Relaxed structures from a DFT study of Mg in place of Al at the 180° domain wall on (10-10) in wurtzite AlN

They can include metastable forms and reference structures, such as a clean host or a free molecule. Learned potentials proposed many of the starting structures, and made any amorphous part.

The defect with the wall at one place (Al107MgN108, charge -1), relaxed in r2SCAN+rVV10:
216
Lattice="9.9454 0 0 0 9.3111 0 -0.0006 1.5534 24.2525" pbc="T T T"
N 2.716 2.242 0.943
Al 4.635 2.242 0.943
N 7.687 2.242 0.944
Al 9.607 2.241 0.946
N 2.716 5.346 0.946
Al 4.636 5.346 0.945
N 7.686 5.346 0.948
N 2.716 8.449 0.943
Al 4.635 8.449 0.943
N 7.688 8.449 0.945
Al 9.607 8.45 0.946
Al 9.606 5.346 0.952
N 0.245 0.69 1.819
Al 2.133 0.69 1.8
N 5.217 0.69 1.816
Al 7.105 0.69 1.8
N 0.245 3.792 1.82
Al 2.133 3.793 1.8
N 5.217 3.793 1.817
Al 7.105 3.793 1.802
N 0.245 6.899 1.82
Al 2.133 6.898 1.801
N 5.217 6.898 1.817
Al 7.105 6.898 1.802
N 2.724 0.691 3.603
Al 4.62 0.69 3.608
N 7.696 0.69 3.603
Al 9.592 0.691 3.609
N 2.724 3.793 3.603
Al 4.62 3.793 3.608
N 7.696 3.793 3.604
Al 9.592 3.793 3.61
N 2.724 6.898 3.603
Al 4.62 6.898 3.608
N 7.696 6.898 3.604
Al 9.592 6.898 3.61
N 0.237 2.242 4.499
Al 2.133 2.242 4.49
N 5.21 2.242 4.498
Al 7.106 2.242 4.491
N 0.237 5.345 4.498
Al 2.133 5.346 4.489
N 5.21 5.346 4.497
Al 7.106 5.346 4.49
N 5.21 8.45 4.498
Al 7.106 8.45 4.49
N 0.237 8.45 4.498
Al 2.133 8.45 4.489
N 2.731 2.242 6.284
Al 4.619 2.242 6.298
N 7.704 2.242 6.285
Al 9.591 2.242 6.298
N 2.732 5.345 6.283
Al 4.619 5.345 6.297
N 7.704 5.346 6.285
Al 9.591 5.345 6.297
N 2.732 8.45 6.283
Al 4.619 8.45 6.297
N 7.704 8.45 6.285
Al 9.591 8.45 6.297
N 0.229 0.69 7.156
Al 2.148 0.69 7.154
N 5.201 0.69 7.158
Al 7.121 0.691 7.155
N 0.229 3.794 7.156
Al 2.148 3.794 7.154
N 5.201 3.794 7.157
Al 7.121 3.794 7.155
N 0.23 6.898 7.152
Al 2.15 6.898 7.151
N 5.201 6.898 7.156
Al 7.12 6.898 7.153
Al 0.327 0.69 9.039
N 2.248 0.69 9.027
Al 5.3 0.691 9.041
N 7.22 0.691 9.029
Al 0.327 3.795 9.038
N 2.248 3.794 9.027
Al 5.3 3.794 9.04
N 7.22 3.794 9.028
Al 0.328 6.898 9.032
N 2.248 6.898 9.024
Al 5.3 6.898 9.038
N 7.219 6.898 9.026
Al 2.827 2.243 9.899
N 4.716 2.243 9.901
Al 7.801 2.243 9.899
N 9.688 2.243 9.896
Al 2.829 5.347 9.896
N 4.716 5.347 9.899
Al 7.801 5.347 9.897
N 9.688 5.35 9.892
Al 2.829 8.449 9.896
N 4.716 8.449 9.899
Al 7.801 8.449 9.897
N 9.688 8.446 9.892
Al 0.336 2.243 11.701
N 2.233 2.243 11.687
Al 5.313 2.243 11.705
N 7.208 2.243 11.69
N 2.237 5.349 11.684
Al 5.312 5.347 11.702
N 7.206 5.348 11.685
Al 0.341 5.352 11.693
Al 0.341 8.444 11.693
N 2.237 8.447 11.685
Al 5.312 8.449 11.702
N 7.206 8.448 11.685
Al 2.817 3.795 12.591
N 4.717 3.796 12.58
Al 7.797 3.797 12.592
N 9.693 3.808 12.558
Al 2.82 6.898 12.593
N 4.719 6.898 12.586
Al 7.793 6.898 12.591
N 9.692 6.898 12.581
Al 2.817 10.001 12.591
N 4.716 10 12.58
Al 7.797 9.999 12.592
N 9.693 9.988 12.558
Al 0.327 3.787 14.37
N 2.233 3.796 14.372
Al 5.306 3.798 14.382
N 7.194 3.807 14.37
Al 0.332 6.898 14.388
N 2.23 6.898 14.376
Al 5.306 6.898 14.389
N 7.203 6.898 14.376
Al 0.327 10.01 14.37
N 2.233 10.001 14.372
Al 5.306 9.999 14.382
N 7.193 9.99 14.37
N 9.646 2.243 15.141
Al 2.828 2.243 15.287
N 4.734 2.243 15.259
Al 7.796 2.243 15.264
Al 2.812 5.343 15.281
N 4.711 5.348 15.276
Al 7.794 5.345 15.281
N 9.691 5.346 15.272
N 4.711 8.449 15.275
Al 2.812 8.454 15.282
Al 7.794 8.452 15.281
N 9.692 8.45 15.272
Mg 0.314 2.243 17.068
N 2.358 2.243 17.069
Al 5.294 2.243 17.072
N 7.207 2.243 17.069
Al 0.326 5.344 17.085
N 2.233 5.348 17.071
Al 5.305 5.35 17.072
N 7.192 5.356 17.064
N 2.233 8.449 17.071
Al 5.304 8.447 17.072
N 7.192 8.441 17.064
Al 0.326 8.454 17.085
Al 2.829 3.787 17.961
N 4.735 3.808 17.978
Al 7.797 3.805 17.972
N 9.647 3.9 18.035
Al 2.813 6.899 17.964
N 4.712 6.899 17.972
Al 7.801 6.899 17.96
N 9.693 6.899 17.968
N 9.647 9.897 18.035
Al 2.829 10.01 17.961
N 4.735 9.989 17.978
Al 7.797 9.992 17.972
Al 0.325 3.809 19.759
N 2.234 3.798 19.767
Al 5.306 3.797 19.764
N 7.195 3.796 19.778
Al 0.326 6.899 19.76
N 2.229 6.899 19.765
Al 5.307 6.899 19.758
N 7.207 6.899 19.762
Al 0.325 9.988 19.759
N 2.234 9.999 19.767
Al 5.306 10 19.764
N 7.195 10.002 19.778
Al 2.818 2.243 20.643
Al 7.8 2.243 20.646
Al 2.822 5.347 20.647
Al 7.803 5.346 20.649
Al 2.821 8.45 20.647
Al 7.803 8.452 20.649
N 4.714 2.243 20.663
N 9.694 2.243 20.667
N 4.718 5.351 20.665
N 9.694 5.358 20.689
N 4.718 8.446 20.665
N 9.694 8.44 20.689
Al 5.314 2.243 22.45
Al 0.34 2.243 22.451
N 2.229 2.243 22.452
N 7.202 2.243 22.453
N 2.231 5.348 22.455
Al 5.314 5.348 22.453
N 7.201 5.349 22.454
Al 0.343 5.351 22.464
Al 0.343 8.447 22.464
N 2.231 8.45 22.455
Al 5.314 8.45 22.453
N 7.201 8.449 22.454
Al 2.814 3.795 23.309
N 4.734 3.795 23.324
Al 7.787 3.796 23.311
N 9.707 3.795 23.33
Al 2.816 6.899 23.313
N 4.734 6.899 23.327
Al 7.789 6.899 23.314
N 9.709 6.899 23.34
Al 2.814 10.003 23.31
N 4.734 10.003 23.324
Al 7.787 10.002 23.311
N 9.707 10.003 23.33

The defect with the wall at one place (Al107MgN108, charge -1), relaxed in r2SCAN+rVV10:
216
Lattice="9.9454 0 0 0 9.3111 0 -0.0006 1.5534 24.2525" pbc="T T T"
N 2.721 2.241 0.934
Al 4.64 2.241 0.947
N 7.692 2.241 0.932
Al 9.612 2.241 0.94
N 2.721 5.345 0.937
Al 4.64 5.345 0.949
N 7.692 5.345 0.935
Al 9.613 5.344 0.947
N 2.721 8.448 0.937
Al 4.64 8.448 0.949
N 7.693 8.449 0.935
Al 9.613 8.449 0.947
N 0.252 0.693 1.8
Al 2.139 0.69 1.805
N 5.224 0.69 1.808
Al 7.112 0.69 1.804
N 0.252 3.789 1.8
Al 2.139 3.792 1.805
N 5.224 3.792 1.808
Al 7.112 3.792 1.804
N 0.252 6.897 1.804
Al 2.139 6.897 1.808
N 5.224 6.897 1.81
Al 7.113 6.897 1.807
N 2.734 0.691 3.594
Al 4.628 0.69 3.611
N 7.703 0.692 3.593
Al 9.599 0.695 3.601
N 2.734 3.791 3.594
Al 4.628 3.793 3.611
N 7.703 3.79 3.593
Al 9.599 3.787 3.601
N 2.732 6.897 3.598
Al 4.627 6.897 3.613
N 7.707 6.897 3.595
Al 9.604 6.897 3.609
N 0.247 2.241 4.489
Al 2.147 2.241 4.5
N 5.221 2.241 4.494
Al 7.12 2.241 4.501
N 0.247 5.331 4.466
Al 2.143 5.342 4.5
N 5.223 5.343 4.488
Al 7.123 5.344 4.499
Al 7.122 8.449 4.499
N 0.247 8.463 4.466
Al 2.143 8.452 4.5
N 5.223 8.45 4.488
N 2.737 2.241 6.284
Al 4.634 2.241 6.297
N 7.71 2.241 6.285
Al 9.608 2.241 6.296
N 2.747 5.333 6.278
Al 4.634 5.342 6.291
N 7.707 5.344 6.28
Al 9.613 5.353 6.278
Al 9.613 8.441 6.278
N 2.746 8.461 6.278
Al 4.634 8.452 6.29
N 7.707 8.45 6.28
N 0.294 6.897 7.049
N 0.248 0.689 7.181
Al 2.146 0.688 7.189
N 5.229 0.691 7.184
Al 7.128 0.686 7.19
N 0.248 3.793 7.18
Al 2.146 3.795 7.189
N 5.229 3.792 7.184
Al 7.128 3.797 7.19
Al 2.144 6.897 7.172
N 5.205 6.897 7.168
Al 7.112 6.897 7.195
N 2.748 0.699 8.972
Al 4.635 0.693 8.98
N 7.706 0.691 8.979
Al 9.614 0.687 8.993
N 2.748 3.785 8.972
Al 4.635 3.79 8.98
N 7.707 3.792 8.979
Al 9.614 3.797 8.993
N 2.733 6.897 8.977
Al 4.646 6.897 8.98
N 7.582 6.897 8.977
Mg 9.626 6.897 8.976
N 0.246 2.242 9.877
Al 2.139 2.242 9.868
N 5.228 2.242 9.88
Al 7.126 2.242 9.872
N 0.293 5.24 9.944
Al 2.142 5.335 9.88
N 5.205 5.332 9.886
Al 7.111 5.353 9.869
Al 7.111 8.441 9.869
Al 2.143 8.46 9.88
N 5.205 8.462 9.886
N 0.293 8.554 9.944
N 2.733 2.242 11.67
Al 4.633 2.242 11.666
N 7.71 2.242 11.673
Al 9.614 2.242 11.668
N 2.745 5.345 11.686
Al 4.634 5.343 11.672
N 7.706 5.342 11.675
Al 9.614 5.331 11.668
N 2.745 8.45 11.686
Al 4.634 8.451 11.672
N 7.706 8.453 11.675
Al 9.614 8.463 11.668
N 0.245 3.783 12.597
Al 2.136 3.795 12.557
N 5.222 3.79 12.574
Al 7.118 3.793 12.556
N 0.245 6.897 12.575
Al 2.139 6.897 12.554
N 5.226 6.897 12.571
Al 7.122 6.897 12.551
N 0.245 10.012 12.597
Al 2.136 10 12.557
N 5.222 10.005 12.574
Al 7.118 10.001 12.556
N 2.738 3.792 14.363
Al 4.625 3.793 14.361
N 7.708 3.793 14.363
Al 9.597 3.79 14.372
N 2.738 6.897 14.362
Al 4.626 6.897 14.358
N 7.711 6.897 14.36
Al 9.599 6.898 14.36
N 2.738 10.003 14.363
Al 4.625 10.002 14.361
N 7.708 10.003 14.363
Al 9.597 10.005 14.372
N 0.231 2.242 15.249
Al 2.15 2.242 15.223
N 5.205 2.242 15.236
Al 7.124 2.242 15.221
N 0.232 5.346 15.238
Al 2.152 5.346 15.219
N 5.206 5.346 15.232
Al 7.126 5.346 15.218
N 0.232 8.449 15.238
Al 2.152 8.45 15.219
N 5.206 8.449 15.232
Al 7.126 8.449 15.218
Al 0.334 2.242 17.113
N 2.254 2.242 17.109
Al 5.304 2.242 17.106
N 7.224 2.242 17.106
Al 0.333 5.346 17.107
N 2.252 5.346 17.105
Al 5.305 5.346 17.104
N 7.224 5.346 17.104
Al 0.333 8.449 17.107
N 2.252 8.45 17.105
Al 5.305 8.45 17.103
N 7.224 8.45 17.104
Al 2.835 3.795 17.963
N 4.723 3.795 17.978
Al 7.807 3.794 17.961
N 9.695 3.795 17.981
Al 2.835 6.898 17.961
N 4.722 6.898 17.977
Al 7.807 6.898 17.96
N 9.695 6.898 17.979
Al 2.835 10.001 17.963
N 4.723 10.001 17.978
Al 7.807 10.001 17.961
N 9.695 10 17.981
Al 0.347 3.795 19.771
N 2.244 3.795 19.765
Al 5.32 3.795 19.769
N 7.216 3.794 19.764
Al 0.347 6.898 19.77
N 2.244 6.898 19.764
Al 5.32 6.898 19.768
N 7.216 6.898 19.763
Al 0.347 10.001 19.771
N 2.244 10.001 19.765
Al 5.32 10.001 19.769
N 7.216 10.001 19.764
Al 7.806 2.242 20.65
Al 2.834 2.242 20.651
N 4.73 2.242 20.658
N 9.703 2.242 20.658
Al 2.834 5.346 20.651
N 4.73 5.346 20.659
Al 7.806 5.347 20.65
N 9.703 5.347 20.659
Al 2.834 8.449 20.652
N 4.73 8.449 20.659
Al 7.806 8.45 20.651
N 9.703 8.449 20.66
N 2.236 2.242 22.445
N 7.208 2.242 22.444
N 2.236 5.347 22.445
N 7.208 5.347 22.444
N 2.236 8.45 22.446
N 7.208 8.45 22.445
Al 0.348 2.242 22.457
Al 5.321 2.242 22.458
Al 0.348 5.347 22.458
Al 5.321 5.347 22.458
Al 0.348 8.45 22.459
Al 5.321 8.45 22.459
Al 2.819 3.794 23.314
N 4.739 3.794 23.317
Al 7.79 3.794 23.312
N 9.709 3.794 23.312
Al 2.819 6.898 23.316
N 4.738 6.898 23.319
Al 7.791 6.898 23.315
N 9.711 6.898 23.317
Al 2.819 10.002 23.316
N 4.739 10.002 23.318
Al 7.791 10.002 23.315
N 9.711 10.002 23.317

The defect with the wall at one place (Al107MgN108, charge -1), relaxed in r2SCAN+rVV10:
216
Lattice="9.9454 0 0 0 9.3111 0 -0.0006 1.5534 24.2525" pbc="T T T"
N 2.713 2.242 0.936
Al 4.632 2.242 0.944
N 7.685 2.242 0.936
Al 9.605 2.241 0.944
N 2.713 5.346 0.936
Al 4.632 5.346 0.944
N 7.685 5.346 0.937
Al 9.605 5.347 0.944
N 2.713 8.45 0.937
Al 4.633 8.45 0.945
N 7.685 8.45 0.937
Al 9.605 8.45 0.946
N 0.243 0.69 1.808
Al 2.13 0.69 1.801
N 5.216 0.69 1.809
Al 7.103 0.69 1.803
N 0.243 3.794 1.804
Al 2.131 3.794 1.799
N 5.215 3.794 1.807
Al 7.103 3.794 1.8
N 0.243 6.898 1.809
Al 2.131 6.898 1.802
N 5.215 6.898 1.81
Al 7.103 6.898 1.803
N 2.722 0.691 3.595
Al 4.619 0.69 3.61
N 7.695 0.69 3.597
Al 9.592 0.69 3.609
N 2.723 3.794 3.593
Al 4.619 3.794 3.607
N 7.694 3.794 3.594
Al 9.59 3.794 3.602
N 2.722 6.898 3.596
Al 4.619 6.898 3.61
N 7.695 6.898 3.597
Al 9.592 6.898 3.609
N 0.237 2.246 4.483
Al 2.133 2.244 4.489
N 5.21 2.244 4.489
Al 7.106 2.243 4.49
N 0.236 5.343 4.483
Al 2.132 5.345 4.489
N 5.21 5.345 4.489
Al 7.106 5.345 4.491
N 0.235 8.45 4.489
Al 2.131 8.45 4.491
N 5.211 8.45 4.49
Al 7.108 8.45 4.495
N 2.734 2.247 6.274
Al 4.619 2.245 6.296
N 7.703 2.244 6.277
Al 9.592 2.246 6.29
N 2.734 5.342 6.274
Al 4.619 5.344 6.296
N 7.703 5.345 6.277
Al 9.592 5.343 6.29
N 2.733 8.45 6.275
Al 4.618 8.45 6.297
N 7.704 8.45 6.284
Al 9.595 8.45 6.303
N 0.24 0.703 7.126
N 5.198 0.693 7.146
N 0.228 3.794 7.149
N 0.24 6.886 7.126
N 5.198 6.896 7.146
Al 2.152 0.693 7.151
Al 7.119 0.693 7.158
Al 2.146 3.794 7.155
N 5.202 3.794 7.153
Al 7.122 3.795 7.158
Al 2.152 6.896 7.151
Al 7.119 6.896 7.158
Al 0.318 0.684 9.02
N 2.249 0.692 9.018
Al 5.292 0.695 9.036
N 7.199 0.704 9.025
Al 0.322 3.795 9.041
N 2.242 3.795 9.025
Al 5.296 3.795 9.042
N 7.216 3.795 9.027
Al 0.318 6.905 9.02
N 2.249 6.897 9.018
Al 5.293 6.894 9.036
N 7.199 6.886 9.025
N 9.639 8.45 9.759
Al 2.816 2.24 9.898
N 4.705 2.245 9.902
Al 7.798 2.241 9.9
N 9.687 2.242 9.898
Al 2.816 5.35 9.898
N 4.705 5.344 9.902
Al 7.798 5.348 9.9
N 9.687 5.348 9.898
Al 2.833 8.45 9.903
N 4.727 8.45 9.886
Al 7.798 8.45 9.88
Al 0.329 2.24 11.713
N 2.234 2.244 11.694
Al 5.307 2.247 11.701
N 7.192 2.252 11.688
N 2.233 5.346 11.694
Al 5.307 5.343 11.701
N 7.192 5.338 11.688
Al 0.329 5.35 11.713
Mg 0.315 8.45 11.691
N 2.358 8.451 11.691
Al 5.297 8.45 11.7
N 7.207 8.45 11.693
Al 2.811 3.795 12.587
N 4.711 3.795 12.596
Al 7.799 3.795 12.584
N 9.693 3.795 12.591
Al 2.826 6.907 12.583
N 4.734 6.886 12.601
Al 7.795 6.888 12.595
Al 2.826 9.994 12.583
N 4.734 10.015 12.601
Al 7.795 10.013 12.595
N 9.646 6.795 12.658
N 9.646 10.106 12.658
Al 0.325 3.795 14.382
N 2.227 3.795 14.388
Al 5.306 3.795 14.381
N 7.205 3.795 14.386
Al 0.325 6.885 14.381
N 2.232 6.895 14.39
Al 5.305 6.897 14.386
N 7.193 6.898 14.402
Al 0.325 10.016 14.381
N 2.232 10.006 14.39
Al 5.305 10.004 14.386
N 7.193 10.003 14.402
Al 2.816 2.243 15.276
N 4.714 2.247 15.289
Al 7.797 2.242 15.278
N 9.691 2.254 15.311
Al 2.816 5.347 15.276
N 4.715 5.343 15.289
Al 7.797 5.348 15.278
N 9.691 5.336 15.311
Al 2.812 8.451 15.272
N 4.711 8.451 15.287
Al 7.795 8.451 15.275
N 9.692 8.45 15.29
Al 0.336 2.247 17.08
N 2.235 2.244 17.082
Al 5.307 2.244 17.07
N 7.204 2.245 17.081
Al 0.336 5.343 17.08
N 2.235 5.346 17.082
Al 5.307 5.346 17.07
N 7.204 5.345 17.081
Al 0.333 8.451 17.069
N 2.232 8.451 17.079
Al 5.307 8.451 17.067
N 7.205 8.451 17.08
Al 2.824 3.795 17.967
N 4.721 3.795 17.976
Al 7.796 3.795 17.967
N 9.693 3.795 17.989
Al 2.822 6.899 17.964
N 4.72 6.899 17.973
Al 7.795 6.899 17.964
N 9.693 6.899 17.979
Al 2.822 10.002 17.964
N 4.72 10.002 17.973
Al 7.795 10.003 17.964
N 9.693 10.002 17.978
Al 0.337 3.795 19.768
N 2.236 3.795 19.767
Al 5.309 3.795 19.761
N 7.207 3.795 19.767
Al 0.336 6.9 19.762
N 2.235 6.899 19.765
Al 5.309 6.899 19.759
N 7.207 6.899 19.765
Al 0.336 10.002 19.762
N 2.235 10.003 19.765
Al 5.309 10.002 19.759
N 7.207 10.003 19.765
Al 2.827 2.243 20.649
Al 7.8 2.243 20.65
Al 2.827 5.348 20.649
Al 7.8 5.348 20.65
Al 2.827 8.451 20.648
Al 7.8 8.451 20.648
N 4.722 2.243 20.66
N 9.695 2.242 20.663
N 4.722 5.348 20.66
N 9.695 5.348 20.663
N 4.722 8.451 20.659
N 9.695 8.451 20.662
N 2.229 2.243 22.447
N 7.201 2.243 22.447
N 2.229 5.348 22.447
N 7.201 5.348 22.447
N 2.229 8.451 22.446
N 7.201 8.451 22.446
Al 0.341 2.243 22.456
Al 5.313 2.243 22.454
Al 0.341 5.348 22.456
Al 5.313 5.348 22.454
Al 0.341 8.451 22.455
Al 5.313 8.451 22.454
Al 2.812 3.795 23.311
N 4.732 3.795 23.318
Al 7.784 3.795 23.312
N 9.704 3.795 23.319
Al 2.812 6.9 23.312
N 4.732 6.899 23.319
Al 7.784 6.9 23.312
N 9.704 6.9 23.319
Al 2.812 10.003 23.312
N 4.732 10.003 23.319
Al 7.785 10.003 23.313
N 9.704 10.002 23.32

The defect with the wall at one place (Al107MgN108, charge -1), relaxed in r2SCAN+rVV10:
216
Lattice="9.9454 0 0 0 9.3111 0 -0.0006 1.5534 24.2525" pbc="T T T"
N 2.711 2.241 0.935
Al 4.63 2.242 0.945
N 7.683 2.242 0.936
Al 9.603 2.241 0.943
N 2.711 5.346 0.935
Al 4.631 5.346 0.945
N 7.683 5.346 0.936
Al 9.603 5.347 0.943
N 2.711 8.449 0.936
Al 4.631 8.449 0.945
N 7.683 8.449 0.937
Al 9.603 8.449 0.945
N 0.241 0.69 1.807
Al 2.129 0.69 1.802
N 5.214 0.69 1.81
Al 7.102 0.69 1.803
N 0.241 3.794 1.803
Al 2.129 3.794 1.8
N 5.214 3.794 1.809
Al 7.101 3.794 1.801
N 0.241 6.897 1.808
Al 2.129 6.898 1.802
N 5.214 6.898 1.81
Al 7.101 6.898 1.803
N 2.72 0.69 3.595
Al 4.615 0.69 3.609
N 7.693 0.69 3.596
Al 9.588 0.691 3.606
N 2.721 3.794 3.592
Al 4.615 3.794 3.607
N 7.691 3.794 3.593
Al 9.587 3.794 3.599
N 2.72 6.898 3.595
Al 4.615 6.898 3.609
N 7.693 6.898 3.596
Al 9.588 6.897 3.606
N 0.234 2.246 4.48
Al 2.133 2.244 4.493
N 5.207 2.243 4.49
Al 7.105 2.243 4.495
N 0.234 5.342 4.48
Al 2.133 5.345 4.493
N 5.207 5.345 4.49
Al 7.105 5.345 4.495
N 0.234 8.45 4.484
Al 2.133 8.45 4.495
N 5.208 8.45 4.492
Al 7.107 8.45 4.498
N 2.724 2.245 6.277
Al 4.62 2.242 6.293
N 7.692 2.245 6.28
Al 9.591 2.249 6.28
N 2.724 5.343 6.277
Al 4.62 5.346 6.293
N 7.692 5.344 6.28
Al 9.591 5.34 6.28
N 2.722 8.45 6.28
Al 4.62 8.45 6.295
N 7.697 8.45 6.283
Al 9.598 8.45 6.29
N 0.236 0.706 7.146
N 0.236 6.883 7.146
Al 2.129 0.693 7.178
N 5.212 0.691 7.176
Al 7.106 0.691 7.183
N 0.235 3.794 7.173
Al 2.131 3.794 7.179
N 5.208 3.794 7.179
Al 7.103 3.794 7.183
Al 2.129 6.896 7.178
N 5.212 6.897 7.176
Al 7.106 6.898 7.183
N 2.739 0.698 8.955
Al 4.619 0.688 8.986
N 7.704 0.696 8.967
Al 9.601 0.688 8.962
N 2.728 3.794 8.966
Al 4.614 3.794 8.986
N 7.703 3.794 8.969
Al 9.594 3.794 8.986
N 2.74 6.891 8.955
Al 4.619 6.901 8.986
N 7.704 6.893 8.967
Al 9.601 6.901 8.962
N 0.258 8.45 9.708
N 0.228 2.242 9.839
Al 2.145 2.237 9.841
N 5.198 2.244 9.842
Al 7.12 2.242 9.847
N 0.228 5.346 9.839
N 5.198 5.345 9.842
Al 7.12 5.346 9.847
Al 2.145 5.352 9.841
Al 2.133 8.45 9.837
N 5.22 8.45 9.837
Al 7.138 8.45 9.855
Al 0.321 2.242 11.735
N 2.25 2.245 11.714
Al 5.293 2.246 11.728
N 7.2 2.252 11.72
Al 0.322 5.348 11.735
N 2.25 5.344 11.714
Al 5.293 5.343 11.727
N 7.2 5.337 11.72
Mg 0.256 8.45 11.722
N 2.368 8.45 11.675
Al 5.271 8.45 11.724
N 7.219 8.45 11.734
Al 2.819 3.795 12.581
N 4.706 3.795 12.6
Al 7.806 3.795 12.581
N 9.689 3.795 12.593
Al 2.826 6.911 12.567
N 4.725 6.886 12.606
Al 7.798 6.882 12.6
Al 2.826 9.989 12.567
N 4.725 10.014 12.607
Al 7.798 10.018 12.6
N 9.641 6.788 12.667
N 9.641 10.113 12.667
Al 0.329 3.795 14.387
N 2.228 3.795 14.387
Al 5.311 3.795 14.387
N 7.207 3.795 14.389
Al 0.33 6.884 14.388
N 2.234 6.897 14.385
Al 5.306 6.897 14.392
N 7.191 6.897 14.407
Al 0.33 10.017 14.388
N 2.234 10.004 14.385
Al 5.305 10.004 14.392
N 7.191 10.004 14.407
Al 2.815 2.242 15.272
N 4.715 2.247 15.29
Al 7.798 2.243 15.28
N 9.693 2.254 15.313
Al 2.815 5.347 15.272
N 4.715 5.342 15.29
Al 7.798 5.347 15.28
N 9.693 5.335 15.313
Al 2.812 8.45 15.269
N 4.711 8.45 15.288
Al 7.793 8.45 15.277
N 9.692 8.45 15.291
Al 0.337 2.247 17.082
N 2.235 2.244 17.08
Al 5.307 2.244 17.072
N 7.204 2.245 17.083
Al 0.337 5.343 17.082
N 2.235 5.346 17.081
Al 5.307 5.346 17.072
N 7.204 5.345 17.083
Al 0.334 8.45 17.07
N 2.232 8.45 17.078
Al 5.307 8.45 17.069
N 7.205 8.45 17.082
Al 2.824 3.795 17.966
N 4.72 3.795 17.977
Al 7.796 3.795 17.969
N 9.693 3.795 17.99
Al 2.822 6.899 17.963
N 4.72 6.899 17.974
Al 7.795 6.898 17.965
N 9.693 6.899 17.979
Al 2.822 10.002 17.963
N 4.72 10.002 17.974
Al 7.795 10.003 17.965
N 9.693 10.002 17.979
Al 0.337 3.795 19.769
N 2.236 3.795 19.767
Al 5.309 3.795 19.762
N 7.207 3.795 19.768
Al 0.336 6.899 19.762
N 2.235 6.899 19.764
Al 5.309 6.899 19.76
N 7.207 6.899 19.766
Al 0.336 10.002 19.762
N 2.235 10.002 19.764
Al 5.309 10.002 19.759
N 7.207 10.003 19.766
Al 2.827 2.243 20.649
Al 2.827 5.348 20.649
Al 2.826 8.451 20.648
Al 7.799 8.451 20.649
N 4.722 2.243 20.66
Al 7.799 2.243 20.65
N 9.694 2.242 20.663
N 4.722 5.348 20.66
Al 7.799 5.347 20.65
N 9.694 5.348 20.663
N 4.722 8.451 20.659
N 9.694 8.451 20.662
N 2.228 2.243 22.446
N 7.2 2.243 22.447
N 2.228 5.347 22.446
N 7.2 5.347 22.447
N 2.228 8.451 22.445
N 7.2 8.451 22.446
Al 0.34 2.243 22.456
Al 5.312 2.243 22.454
Al 0.34 5.348 22.456
Al 5.312 5.347 22.454
Al 0.34 8.451 22.455
Al 5.312 8.451 22.454
Al 2.811 3.795 23.311
N 4.731 3.795 23.319
Al 7.783 3.795 23.312
N 9.703 3.795 23.318
Al 2.811 6.899 23.311
N 4.731 6.899 23.319
Al 7.783 6.899 23.312
N 9.703 6.9 23.319
Al 2.811 10.002 23.312
N 4.731 10.002 23.319
Al 7.783 10.002 23.312
N 9.703 10.002 23.32
